Relaxed structures from a DFT study of an O vacancy in amorphous In-Zn oxide (In:Zn = 1:3)

They can include metastable forms and reference structures, such as a clean host or a free molecule. Learned potentials proposed many of the starting structures, and made any amorphous part.

A periodic cell (In18O80Zn54, charge +2), relaxed in r2SCAN:
152
Lattice="12.4215 0 0 0 12.4215 0 0 0 12.4215" pbc="T T T"
In 9.262 1.109 0.112
Zn 7.311 4.178 0.075
Zn 1.282 7.818 0.115
O 3.211 7.347 0.168
O 10.331 6.601 0.323
Zn 4.783 11.16 0.291
O 0.926 9.894 0.505
Zn 10.45 4.537 0.626
O 1.666 4.593 0.638
In 3.717 5.223 0.556
O 10.275 11.767 0.59
O 5.943 0.373 0.691
Zn 1.01 2.57 0.69
O 0.218 0.652 0.812
O 5.464 9.269 0.816
In 4.502 1.854 1.014
O 7.536 6.881 1.411
In 1.934 12.083 1.486
O 11.739 3.37 1.617
O 8.701 4.309 1.565
O 2.566 1.763 1.695
O 8.199 10.616 1.7
O 5.036 3.716 1.783
O 0.481 7.207 1.762
Zn 10.977 7.551 1.827
Zn 6.149 5.633 2.026
In 4.058 8.286 2.009
In 7.223 8.848 2.017
O 3.781 11.281 2.125
Zn 7.205 12.287 2.137
O 8.677 1.212 2.158
Zn 11.603 1.352 2.281
In 0.4 5.165 2.284
Zn 0.616 9.332 2.437
Zn 10.098 10.972 2.352
O 4.315 6.234 2.466
O 11.034 9.282 2.714
Zn 8.85 6.003 2.791
Zn 8.416 3.009 2.948
O 10.855 5.947 3.234
O 2.394 8.635 3.177
O 1.139 11.147 3.265
Zn 2.17 2.443 3.532
Zn 5.088 3.003 3.535
O 10.787 12.384 3.525
O 1.866 4.444 3.621
O 8.538 8.057 3.568
O 5.745 8.668 3.586
Zn 4.448 12.33 3.621
O 7.158 5.624 3.848
O 0.398 1.754 3.889
O 6.421 12.025 3.901
O 6.895 2.517 4.103
Zn 3.689 5.537 4.143
Zn 2.699 10.329 4.123
O 3.839 1.642 4.17
Zn 9.248 0.791 4.263
Zn 0.131 12.259 4.479
O 9.623 2.797 4.615
In 10.179 8.607 4.621
Zn 1.652 7.764 4.781
Zn 5.976 10.279 4.758
Zn 11.519 2.621 4.873
In 6.999 7.478 4.912
O 4.721 4.202 5.082
Zn 6.71 4.246 5.081
Zn 11.246 6.119 5.149
O 4.202 11.027 5.114
O 12.168 8 5.184
Zn 6.601 0.963 5.321
Zn 1.618 4.541 5.531
O 2.675 6.371 5.644
O 9.53 6.851 5.887
O 2.073 9.363 5.942
O 8.428 0.475 6.032
Zn 3.967 2.569 6
O 10.361 10.06 6.031
O 7.251 9.482 6.063
O 0.331 11.848 6.326
O 2.184 2.989 6.416
O 12.401 5.221 6.392
In 0.04 9.777 6.411
O 5.669 6.941 6.495
O 5.394 1.505 6.807
O 11.211 2.349 6.77
In 9.149 2.771 6.755
O 7.359 3.889 6.842
Zn 3.43 10.496 6.771
Zn 3.694 7.54 6.919
In 8.741 10.94 6.952
Zn 11.592 0.548 7.397
Zn 6.344 5.467 7.581
Zn 1.354 5.827 7.736
Zn 11.769 3.917 7.809
O 4.532 9.169 7.78
In 9.498 6.42 7.895
In 6.489 8.511 7.944
Zn 1.731 2.514 8.211
O 9.952 4.416 8.239
Zn 4.396 0.603 8.348
In 6.526 2.49 8.344
O 10.194 11.879 8.328
O 3.173 11.553 8.384
O 7.554 6.78 8.488
O 2.441 7.147 8.453
O 0.294 9.834 8.474
O 0.51 1.104 8.713
O 8.57 2.161 8.739
O 7.872 9.998 8.749
Zn 1.27 11.729 8.656
O 0.913 4.294 8.839
O 3.412 2.115 9.096
O 5.773 4.324 9.094
O 6.093 0.677 9.393
O 10.409 7.508 9.366
Zn 1.011 8.322 9.391
Zn 4.042 10.099 9.472
Zn 11.271 10.679 9.495
Zn 9.29 0.558 9.634
Zn 6.887 11.321 9.875
O 5.445 7.504 10.048
Zn 9.143 8.854 9.962
Zn 4.206 3.667 10.069
In 9.468 3.609 10.227
Zn 6.471 5.828 10.372
In 3.418 7.159 10.426
O 2.581 9.152 10.354
O 0.354 11.63 10.578
Zn 12.358 1.197 10.659
O 10.462 1.698 10.838
O 3.143 5.094 10.791
O 0.68 6.954 10.83
O 5.381 10.53 10.777
Zn 2.95 1.336 10.879
In 1.005 4.611 10.944
Zn 11.128 6.613 10.926
O 8.275 5.257 10.986
O 10.452 9.908 11.012
O 8.2 12.161 11.099
O 1.335 2.466 11.184
O 11.213 4.574 11.156
Zn 6.425 1.25 11.289
Zn 1.93 10.647 11.339
O 4.668 2.305 11.449
Zn 6.038 8.76 11.424
O 7.992 8.715 11.576
O 7.919 2.532 11.667
O 3.049 12.114 11.954
Zn 8.487 6.875 12.138
Zn 8.882 10.517 12.139
O 5.746 5.325 12.242
Zn 11.805 10.975 12.233

A periodic cell (In18O80Zn54, charge +2), relaxed in HSE06:
152
Lattice="12.4215 0 0 0 12.4215 0 0 0 12.4215" pbc="T T T"
In 9.266 1.084 0.082
Zn 7.35 4.163 0.086
Zn 1.274 7.785 0.118
O 3.206 7.322 0.175
O 10.345 6.609 0.32
Zn 4.773 11.163 0.301
O 0.893 9.847 0.484
O 1.668 4.593 0.635
Zn 10.451 4.555 0.638
In 3.716 5.204 0.572
O 10.273 11.748 0.57
O 5.925 0.385 0.698
Zn 0.995 2.568 0.691
O 0.206 0.663 0.822
O 5.448 9.266 0.826
In 4.481 1.849 1.006
O 7.561 6.917 1.423
In 1.923 12.11 1.481
O 11.742 3.394 1.627
O 8.702 4.32 1.588
O 2.557 1.761 1.69
O 8.187 10.616 1.693
O 4.957 3.693 1.786
O 0.492 7.18 1.773
Zn 10.997 7.532 1.849
Zn 6.158 5.67 2.003
In 4.046 8.272 1.993
In 7.216 8.863 2.021
O 8.698 1.216 2.113
O 3.758 11.314 2.129
Zn 7.213 12.305 2.13
Zn 11.592 1.352 2.287
In 0.412 5.156 2.283
Zn 10.094 10.967 2.336
Zn 0.61 9.343 2.427
O 4.323 6.241 2.458
O 11.023 9.274 2.724
Zn 8.847 6.01 2.816
Zn 8.436 2.983 2.944
O 10.859 5.949 3.247
O 2.401 8.644 3.159
O 1.133 11.156 3.235
Zn 2.162 2.445 3.526
Zn 5.092 3.005 3.537
O 10.768 12.38 3.521
O 1.86 4.448 3.623
O 8.52 8.078 3.598
O 5.738 8.681 3.572
Zn 4.446 12.34 3.631
O 7.144 5.642 3.847
O 0.386 1.758 3.891
O 6.419 12.045 3.891
O 6.9 2.527 4.096
Zn 3.699 5.541 4.131
Zn 2.701 10.345 4.092
O 3.832 1.653 4.167
Zn 9.266 0.777 4.314
Zn 0.126 12.254 4.454
O 9.624 2.776 4.643
In 10.176 8.597 4.627
Zn 5.979 10.299 4.738
Zn 1.671 7.798 4.791
Zn 11.526 2.612 4.905
In 6.957 7.492 4.88
O 4.724 4.208 5.074
Zn 6.707 4.252 5.075
O 4.202 11.024 5.107
Zn 11.285 6.144 5.16
O 12.175 8.023 5.176
Zn 6.608 0.977 5.321
Zn 1.646 4.565 5.533
O 2.696 6.392 5.627
O 9.582 6.848 5.902
O 2.044 9.413 5.914
O 8.409 0.442 6.041
Zn 3.967 2.581 5.989
O 7.245 9.49 6.044
O 10.345 10.033 6.044
O 0.281 11.851 6.3
O 2.196 3.02 6.437
O 0.009 5.232 6.406
In 0.025 9.79 6.404
O 5.696 6.928 6.488
O 5.399 1.526 6.812
O 11.204 2.368 6.795
In 9.162 2.828 6.772
O 7.365 3.906 6.839
Zn 3.44 10.465 6.76
Zn 3.733 7.484 6.941
In 8.745 10.94 6.946
Zn 11.589 0.555 7.404
Zn 6.388 5.484 7.62
Zn 11.767 3.946 7.816
Zn 1.366 5.804 7.776
O 4.548 9.141 7.776
In 9.506 6.441 7.893
In 6.514 8.536 7.887
Zn 1.733 2.506 8.217
O 9.948 4.441 8.249
Zn 4.403 0.604 8.348
In 6.532 2.495 8.334
O 10.184 11.886 8.323
O 3.193 11.536 8.372
O 7.574 6.836 8.468
O 2.463 7.125 8.465
O 0.3 9.826 8.458
O 0.523 1.081 8.709
O 8.569 2.191 8.728
O 7.861 10.016 8.72
Zn 1.29 11.714 8.66
O 0.906 4.28 8.866
O 3.407 2.098 9.103
O 5.783 4.312 9.103
O 6.104 0.694 9.386
O 10.401 7.5 9.371
Zn 1.038 8.324 9.384
Zn 4.045 10.075 9.465
Zn 11.274 10.68 9.469
Zn 9.278 0.576 9.617
Zn 9.122 8.844 9.949
Zn 6.876 11.325 9.871
Zn 4.202 3.649 10.065
O 5.427 7.458 10.097
In 9.467 3.614 10.234
Zn 6.439 5.798 10.43
In 3.411 7.139 10.448
O 2.592 9.137 10.361
O 0.354 11.612 10.573
Zn 12.355 1.182 10.652
O 10.456 1.699 10.827
O 3.152 5.079 10.809
O 0.691 6.933 10.819
O 5.38 10.523 10.77
Zn 2.938 1.329 10.887
Zn 11.138 6.6 10.921
In 1.01 4.598 10.958
O 8.271 5.256 10.992
O 10.429 9.914 10.972
O 8.194 12.164 11.085
O 1.322 2.459 11.188
O 11.209 4.563 11.157
Zn 6.42 1.258 11.292
Zn 6.03 8.758 11.425
Zn 1.918 10.623 11.359
O 4.657 2.292 11.451
O 7.984 8.714 11.564
O 7.936 2.525 11.658
O 3.029 12.1 11.96
Zn 8.503 6.885 12.15
Zn 8.87 10.513 12.123
Zn 11.78 10.918 12.197
O 5.765 5.305 12.312

A periodic cell (In18O80Zn54, charge +2), relaxed in r2SCAN:
152
Lattice="12.4215 0 0 0 12.4215 0 0 0 12.4215" pbc="T T T"
In 9.273 1.108 0.118
Zn 7.324 4.176 0.083
Zn 1.295 7.816 0.122
O 3.224 7.345 0.175
O 10.344 6.598 0.33
Zn 4.797 11.158 0.297
O 0.941 9.895 0.514
Zn 10.463 4.534 0.633
O 1.682 4.59 0.645
In 3.732 5.221 0.562
O 10.286 11.767 0.599
O 5.955 0.372 0.698
Zn 1.024 2.566 0.697
O 0.232 0.644 0.82
O 5.477 9.267 0.822
In 4.514 1.853 1.023
O 7.549 6.878 1.419
In 1.949 12.078 1.494
O 11.754 3.367 1.623
O 8.715 4.305 1.572
O 2.578 1.759 1.702
O 8.211 10.613 1.708
O 5.053 3.713 1.791
O 0.493 7.204 1.769
Zn 10.99 7.55 1.834
Zn 6.163 5.63 2.035
In 4.071 8.285 2.015
In 7.235 8.845 2.025
O 3.795 11.275 2.134
Zn 7.218 12.285 2.144
O 8.688 1.21 2.164
Zn 11.617 1.348 2.287
In 0.414 5.162 2.289
Zn 0.629 9.33 2.444
Zn 10.11 10.969 2.359
O 4.329 6.232 2.471
O 11.047 9.28 2.721
Zn 8.864 6 2.8
Zn 8.43 3.007 2.956
O 10.867 5.946 3.24
O 2.407 8.631 3.184
O 1.153 11.143 3.274
Zn 2.183 2.441 3.54
Zn 5.104 2.999 3.543
O 10.799 12.381 3.532
O 1.879 4.442 3.628
O 8.549 8.057 3.577
O 5.755 8.666 3.593
Zn 4.461 12.327 3.629
O 0.412 1.75 3.895
O 7.172 5.622 3.857
O 6.434 12.023 3.909
O 6.91 2.515 4.113
Zn 3.703 5.535 4.148
Zn 2.713 10.325 4.131
O 3.853 1.64 4.176
Zn 9.26 0.788 4.271
Zn 0.144 12.256 4.485
O 9.638 2.794 4.622
In 10.192 8.605 4.628
Zn 1.665 7.761 4.789
Zn 5.99 10.277 4.765
Zn 11.533 2.616 4.88
In 7.01 7.477 4.918
O 4.735 4.199 5.088
Zn 6.723 4.245 5.09
O 4.215 11.025 5.121
Zn 11.261 6.115 5.155
O 12.182 7.998 5.19
Zn 6.614 0.961 5.33
Zn 1.633 4.541 5.539
O 2.69 6.369 5.651
O 9.546 6.849 5.895
O 2.087 9.36 5.95
O 8.442 0.473 6.041
Zn 3.981 2.567 6.007
O 10.375 10.057 6.039
O 7.263 9.481 6.071
O 0.344 11.846 6.332
O 2.198 2.987 6.421
O 12.415 5.221 6.399
In 0.054 9.774 6.418
O 5.684 6.938 6.502
O 5.408 1.504 6.816
O 11.225 2.347 6.777
In 9.162 2.767 6.761
Zn 3.444 10.493 6.779
O 7.373 3.888 6.851
Zn 3.707 7.538 6.926
In 8.755 10.937 6.96
Zn 11.605 0.546 7.402
Zn 6.359 5.466 7.59
Zn 1.367 5.824 7.747
Zn 11.782 3.915 7.814
O 4.545 9.166 7.787
In 9.512 6.419 7.903
In 6.504 8.51 7.951
Zn 1.745 2.512 8.216
O 9.966 4.415 8.247
O 10.208 11.876 8.335
Zn 4.409 0.602 8.356
In 6.541 2.489 8.353
O 3.187 11.551 8.392
O 7.569 6.779 8.496
O 2.453 7.146 8.46
O 0.307 9.833 8.482
O 0.524 1.102 8.718
O 8.584 2.158 8.746
Zn 1.284 11.727 8.663
O 0.925 4.29 8.847
O 7.887 9.997 8.757
O 3.424 2.113 9.104
O 5.787 4.322 9.102
O 6.106 0.675 9.402
O 10.423 7.506 9.375
Zn 1.023 8.321 9.399
Zn 4.056 10.096 9.479
Zn 11.285 10.677 9.504
Zn 9.303 0.555 9.64
Zn 6.901 11.32 9.883
Zn 9.158 8.853 9.971
Zn 4.219 3.665 10.076
O 5.458 7.501 10.055
In 9.481 3.607 10.234
Zn 6.484 5.826 10.381
In 3.43 7.157 10.433
O 2.594 9.151 10.361
O 0.368 11.63 10.585
Zn 12.37 1.197 10.661
O 10.475 1.695 10.845
O 3.155 5.093 10.796
O 0.694 6.953 10.837
O 5.396 10.526 10.783
Zn 2.962 1.333 10.887
Zn 11.142 6.61 10.934
In 1.019 4.608 10.952
O 8.289 5.255 10.994
O 10.467 9.907 11.021
O 8.214 12.158 11.106
O 1.347 2.462 11.191
O 11.227 4.571 11.163
Zn 6.436 1.25 11.297
Zn 1.943 10.646 11.345
Zn 6.052 8.757 11.43
O 4.679 2.304 11.457
O 8.006 8.713 11.584
O 7.93 2.531 11.673
O 3.064 12.111 11.961
Zn 8.501 6.872 12.146
Zn 8.897 10.515 12.146
O 5.759 5.323 12.248
Zn 11.821 10.984 12.243

A periodic cell (In18O80Zn54, charge +2), relaxed in HSE06:
152
Lattice="12.4215 0 0 0 12.4215 0 0 0 12.4215" pbc="T T T"
In 9.279 1.082 0.089
Zn 7.362 4.161 0.093
Zn 1.288 7.783 0.125
O 3.22 7.321 0.182
O 10.358 6.607 0.328
Zn 4.787 11.161 0.308
O 0.906 9.844 0.491
O 1.682 4.591 0.642
Zn 10.465 4.553 0.646
In 3.73 5.202 0.579
O 10.287 11.746 0.578
O 5.938 0.383 0.705
Zn 1.009 2.566 0.698
O 0.221 0.661 0.829
O 5.461 9.264 0.833
In 4.495 1.847 1.013
O 7.574 6.914 1.43
In 1.938 12.108 1.489
O 11.756 3.392 1.634
O 8.715 4.317 1.595
O 2.571 1.76 1.698
O 8.201 10.614 1.7
O 4.972 3.691 1.793
O 0.505 7.177 1.78
Zn 11.011 7.53 1.856
Zn 6.172 5.667 2.011
In 4.06 8.27 2
In 7.23 8.861 2.029
O 8.711 1.214 2.121
O 3.772 11.312 2.136
Zn 7.226 12.302 2.137
Zn 11.607 1.35 2.294
In 0.426 5.154 2.29
Zn 10.108 10.965 2.344
Zn 0.624 9.341 2.434
O 4.336 6.238 2.465
O 11.037 9.273 2.731
Zn 8.86 6.008 2.823
Zn 8.449 2.981 2.951
O 2.415 8.642 3.167
O 1.148 11.154 3.242
O 10.873 5.946 3.254
Zn 2.175 2.443 3.534
Zn 5.105 3.002 3.544
O 10.782 12.378 3.528
O 1.874 4.446 3.63
O 8.534 8.076 3.604
O 5.752 8.677 3.58
Zn 4.46 12.338 3.638
O 0.399 1.756 3.898
O 7.158 5.639 3.855
O 6.432 12.042 3.899
O 6.913 2.525 4.103
Zn 3.712 5.539 4.138
Zn 2.714 10.343 4.1
O 3.845 1.65 4.175
Zn 9.279 0.775 4.321
Zn 0.139 12.252 4.461
O 9.637 2.773 4.649
In 10.19 8.595 4.634
Zn 5.992 10.296 4.746
Zn 1.684 7.796 4.798
Zn 11.539 2.61 4.912
In 6.972 7.489 4.889
O 4.738 4.206 5.081
Zn 6.72 4.25 5.083
O 4.215 11.021 5.114
Zn 11.298 6.141 5.168
O 12.188 8.021 5.184
Zn 6.621 0.974 5.328
Zn 1.659 4.562 5.541
O 2.709 6.389 5.634
O 9.594 6.846 5.909
O 2.058 9.41 5.922
O 8.423 0.44 6.049
Zn 3.981 2.578 5.997
O 7.259 9.487 6.052
O 10.359 10.031 6.051
O 0.296 11.848 6.308
O 2.209 3.018 6.444
O 0.022 5.23 6.413
In 0.038 9.788 6.411
O 5.709 6.926 6.495
O 5.413 1.523 6.819
O 11.217 2.366 6.802
In 9.175 2.824 6.78
O 7.378 3.902 6.846
Zn 3.453 10.463 6.768
Zn 3.746 7.482 6.948
In 8.759 10.938 6.954
Zn 11.603 0.553 7.411
Zn 6.401 5.481 7.626
Zn 11.78 3.943 7.823
Zn 1.379 5.802 7.784
O 4.561 9.139 7.784
In 9.52 6.438 7.9
In 6.527 8.533 7.895
Zn 1.746 2.504 8.224
In 6.546 2.492 8.341
O 9.961 4.438 8.256
O 10.198 11.883 8.33
Zn 4.416 0.602 8.356
O 3.206 11.534 8.38
O 7.587 6.833 8.475
O 2.477 7.123 8.472
O 0.313 9.824 8.465
O 0.536 1.079 8.716
O 8.582 2.189 8.736
O 7.874 10.013 8.728
Zn 1.304 11.713 8.667
O 0.919 4.278 8.873
O 3.42 2.096 9.111
O 5.796 4.31 9.11
O 6.117 0.692 9.393
O 10.414 7.497 9.378
Zn 1.052 8.322 9.392
Zn 4.059 10.073 9.472
Zn 11.287 10.678 9.476
Zn 9.292 0.574 9.625
Zn 6.89 11.322 9.878
Zn 9.136 8.842 9.957
Zn 4.215 3.647 10.072
O 5.441 7.457 10.103
In 9.481 3.612 10.241
Zn 6.453 5.796 10.436
O 2.606 9.136 10.368
In 3.425 7.137 10.454
O 0.368 11.611 10.58
Zn 12.368 1.18 10.66
O 10.469 1.696 10.835
O 3.166 5.077 10.816
O 0.704 6.931 10.826
O 5.393 10.52 10.778
Zn 2.951 1.328 10.894
Zn 11.152 6.598 10.928
In 1.023 4.596 10.965
O 8.284 5.254 10.999
O 10.443 9.912 10.979
O 8.208 12.162 11.093
O 1.335 2.457 11.195
O 11.222 4.561 11.165
Zn 6.433 1.257 11.299
Zn 6.043 8.756 11.433
Zn 1.931 10.622 11.366
O 4.67 2.291 11.459
O 7.997 8.711 11.572
O 7.949 2.523 11.665
O 3.043 12.098 11.967
Zn 8.884 10.511 12.13
Zn 8.516 6.883 12.158
Zn 11.794 10.916 12.205
O 5.778 5.303 12.318

A periodic cell (In18O80Zn54), relaxed in r2SCAN:
152
Lattice="12.4215 0 0 0 12.4215 0 0 0 12.4215" pbc="T T T"
In 9.292 1.081 0.054
Zn 7.349 4.128 0.163
O 3.194 7.402 0.169
Zn 1.221 7.726 0.19
O 10.34 6.573 0.294
Zn 4.814 11.212 0.257
O 0.872 9.752 0.447
O 5.94 0.392 0.628
O 1.634 4.532 0.596
Zn 10.534 4.531 0.621
In 3.555 5.349 0.647
O 10.318 11.77 0.555
Zn 1.053 2.51 0.664
O 5.574 4.665 0.708
O 0.28 0.607 0.809
O 5.445 9.28 0.785
In 4.79 2.244 1.118
O 7.52 6.981 1.475
In 2.065 12.147 1.463
O 2.692 1.765 1.567
O 11.753 3.327 1.611
O 8.777 4.281 1.597
O 8.157 10.685 1.555
O 0.487 6.933 1.803
Zn 11.064 7.524 1.785
O 8.71 1.198 2.07
In 4.01 8.432 2.059
In 7.143 8.969 2.061
O 3.807 11.138 2.111
Zn 7.182 12.35 2.087
Zn 6.091 5.834 2.212
Zn 11.647 1.292 2.282
Zn 10.016 10.981 2.309
In 0.554 4.951 2.439
Zn 0.575 9.511 2.424
O 4.221 6.325 2.499
O 11.055 9.332 2.575
Zn 8.762 5.935 2.725
Zn 8.492 2.923 2.948
O 2.265 8.678 3.139
O 1.193 11.245 3.246
Zn 2.241 2.3 3.439
O 2.312 4.277 3.437
O 10.394 6.573 3.391
Zn 5.126 2.807 3.492
O 10.797 12.328 3.505
O 5.623 8.646 3.593
Zn 4.455 12.257 3.583
O 8.295 8.781 3.769
O 0.423 1.733 3.872
O 7.149 5.734 3.898
O 6.427 11.993 3.861
O 6.959 2.458 4.11
Zn 3.763 5.486 4.178
Zn 2.644 10.329 4.181
O 3.815 1.507 4.266
Zn 9.352 0.737 4.361
O 12.297 4.681 4.477
In 10.185 8.541 4.453
Zn 0.152 12.305 4.496
O 9.643 2.715 4.61
Zn 1.64 7.732 4.733
Zn 5.976 10.245 4.731
Zn 11.593 2.893 4.784
O 4.819 4.102 4.984
Zn 6.781 4.211 4.99
In 7.159 7.563 5.034
O 12.178 8.021 5.115
O 4.195 10.984 5.12
Zn 11.259 6.154 5.171
Zn 6.616 0.902 5.316
Zn 1.613 4.463 5.337
O 2.591 6.304 5.627
O 9.197 7.015 5.876
O 2.063 9.326 5.942
O 8.43 0.417 6.047
Zn 3.958 2.559 5.978
O 10.35 9.974 5.973
O 7.116 9.57 6.196
O 0.324 11.817 6.33
In 0 9.736 6.384
O 2.238 3.139 6.483
O 5.654 6.932 6.497
In 9.182 2.747 6.748
O 5.391 1.476 6.794
O 11.269 2.458 6.753
O 7.368 3.837 6.782
Zn 3.471 10.4 6.778
Zn 3.686 7.438 6.929
In 8.762 10.867 6.918
O 11.776 5.859 7.062
Zn 11.621 0.626 7.338
Zn 6.415 5.428 7.447
Zn 1.167 5.925 7.714
In 9.687 6.437 7.798
Zn 11.672 4.014 7.893
O 4.499 9.08 7.857
In 6.483 8.496 7.978
Zn 1.748 2.56 8.241
Zn 4.365 0.61 8.337
In 6.53 2.459 8.306
O 9.795 4.381 8.317
O 3.178 11.533 8.347
O 10.245 11.867 8.258
O 7.619 6.751 8.432
O 0.295 9.784 8.449
O 2.446 7.078 8.457
Zn 1.266 11.701 8.587
O 0.552 1.092 8.668
O 8.555 2.082 8.695
O 0.904 4.298 8.83
O 7.904 9.973 8.769
O 3.434 2.128 9.13
O 5.827 4.324 9.056
O 6.065 0.668 9.393
O 10.383 7.493 9.405
Zn 1.009 8.283 9.387
Zn 4.021 10.127 9.486
Zn 11.284 10.671 9.454
Zn 9.326 0.512 9.573
Zn 6.901 11.328 9.829
Zn 9.147 8.847 9.944
Zn 6.734 5.906 10.046
Zn 4.267 3.677 10.081
O 5.488 7.4 10.147
In 9.418 3.565 10.247
O 2.581 9.125 10.326
In 3.421 7.154 10.412
O 0.363 11.601 10.542
Zn 12.386 1.166 10.603
O 5.413 10.506 10.732
O 10.486 1.666 10.783
O 0.692 6.904 10.838
In 1.021 4.587 10.918
O 3.221 5.102 10.856
Zn 11.129 6.57 10.906
Zn 3.014 1.349 10.971
O 10.452 9.921 10.975
O 8.229 12.156 11.038
O 1.343 2.441 11.147
O 11.189 4.534 11.125
O 8.157 5.253 11.129
Zn 6.413 1.222 11.284
Zn 1.9 10.587 11.348
Zn 6.056 8.766 11.428
O 4.692 2.337 11.486
O 7.947 2.534 11.625
O 8 8.698 11.55
O 3.058 12.03 11.899
Zn 8.886 10.523 12.092
Zn 8.498 6.92 12.206
Zn 11.815 10.933 12.208

A periodic cell (In18O80Zn54), relaxed in HSE06:
152
Lattice="12.4215 0 0 0 12.4215 0 0 0 12.4215" pbc="T T T"
In 9.301 1.051 0.004
Zn 7.37 4.117 0.166
O 3.194 7.375 0.167
Zn 1.222 7.678 0.198
O 10.348 6.589 0.3
Zn 4.792 11.213 0.275
O 0.835 9.695 0.422
O 10.328 11.742 0.519
O 5.94 0.378 0.61
O 1.658 4.546 0.599
Zn 10.533 4.551 0.636
In 3.583 5.33 0.623
Zn 1.052 2.53 0.673
O 5.598 4.719 0.656
O 0.27 0.654 0.826
O 5.426 9.28 0.806
In 4.793 2.212 1.123
O 7.536 7.005 1.487
O 8.156 10.675 1.549
In 2.049 12.191 1.463
O 2.691 1.781 1.572
O 11.765 3.372 1.634
O 8.78 4.28 1.617
O 0.484 6.908 1.818
Zn 11.071 7.515 1.813
O 8.719 1.207 1.981
In 4.018 8.388 2.059
In 7.141 8.977 2.069
O 3.778 11.192 2.12
Zn 7.199 12.359 2.072
Zn 6.11 5.841 2.189
Zn 11.636 1.325 2.294
Zn 10.025 10.992 2.288
Zn 0.579 9.523 2.403
In 0.581 4.947 2.454
O 4.233 6.306 2.478
O 11.056 9.336 2.588
Zn 8.761 5.934 2.737
Zn 8.519 2.872 2.942
O 2.28 8.684 3.113
O 1.184 11.255 3.214
Zn 2.247 2.305 3.448
O 10.383 6.589 3.417
Zn 5.142 2.8 3.489
O 2.315 4.279 3.452
O 10.774 12.349 3.496
O 5.628 8.636 3.583
Zn 4.468 12.278 3.593
O 8.293 8.778 3.774
O 6.432 11.996 3.847
O 0.419 1.748 3.88
O 7.147 5.739 3.897
O 6.98 2.452 4.114
Zn 2.661 10.349 4.129
Zn 3.78 5.488 4.164
O 3.814 1.518 4.283
Zn 9.407 0.707 4.484
O 12.31 4.694 4.493
In 10.178 8.542 4.454
Zn 0.152 12.309 4.465
O 9.653 2.691 4.644
Zn 1.644 7.776 4.737
Zn 5.979 10.243 4.713
Zn 11.61 2.912 4.812
O 4.832 4.106 4.971
Zn 6.788 4.204 4.975
In 7.165 7.557 5.024
O 12.171 8.037 5.126
O 4.203 10.977 5.107
Zn 11.288 6.176 5.186
Zn 6.624 0.9 5.314
Zn 1.637 4.501 5.346
O 2.619 6.338 5.591
O 9.188 7.017 5.895
O 2.027 9.389 5.9
Zn 3.961 2.584 5.975
O 10.334 9.955 5.982
O 8.398 0.352 6.074
O 7.112 9.553 6.184
O 0.271 11.83 6.297
In 12.405 9.761 6.374
O 2.253 3.188 6.514
O 5.677 6.918 6.49
O 5.395 1.494 6.8
O 11.263 2.474 6.781
In 9.199 2.822 6.769
O 7.377 3.851 6.772
Zn 3.466 10.386 6.756
Zn 3.709 7.39 6.932
In 8.751 10.837 6.923
O 11.777 5.866 7.088
Zn 11.622 0.63 7.353
Zn 6.434 5.429 7.465
Zn 1.148 5.918 7.791
In 9.676 6.449 7.803
O 4.5 9.057 7.836
Zn 11.664 4.03 7.917
In 6.48 8.494 7.943
Zn 4.37 0.614 8.339
In 6.54 2.457 8.291
Zn 1.751 2.556 8.252
O 9.784 4.402 8.334
O 3.193 11.521 8.333
O 10.232 11.861 8.251
O 7.606 6.771 8.448
O 0.298 9.785 8.431
O 2.453 7.072 8.462
Zn 1.286 11.691 8.616
O 0.563 1.073 8.675
O 8.556 2.107 8.671
O 7.876 9.967 8.75
O 0.889 4.284 8.864
O 3.43 2.115 9.144
O 5.837 4.305 9.054
O 6.076 0.682 9.387
O 10.355 7.476 9.41
Zn 1.028 8.3 9.388
Zn 11.278 10.668 9.426
Zn 9.315 0.531 9.544
Zn 4.02 10.101 9.466
Zn 6.882 11.324 9.836
Zn 9.106 8.825 9.933
Zn 4.271 3.668 10.079
Zn 6.724 5.905 10.061
O 5.462 7.38 10.183
In 9.414 3.574 10.258
O 2.587 9.117 10.334
In 3.41 7.14 10.421
O 0.358 11.577 10.545
Zn 12.388 1.146 10.621
O 5.397 10.496 10.725
O 10.482 1.668 10.761
O 3.212 5.094 10.843
O 0.691 6.888 10.827
In 1.021 4.578 10.938
Zn 11.129 6.562 10.906
O 10.422 9.905 10.927
Zn 3.007 1.356 10.99
O 8.234 12.149 11.011
O 11.182 4.527 11.135
O 8.163 5.258 11.131
O 1.331 2.442 11.157
Zn 6.409 1.236 11.28
Zn 6.035 8.766 11.44
Zn 1.893 10.566 11.379
O 4.684 2.34 11.501
O 7.98 8.693 11.547
O 7.961 2.534 11.598
O 3.031 12.026 11.913
Zn 8.87 10.513 12.079
Zn 8.503 6.924 12.22
Zn 11.771 10.824 12.159
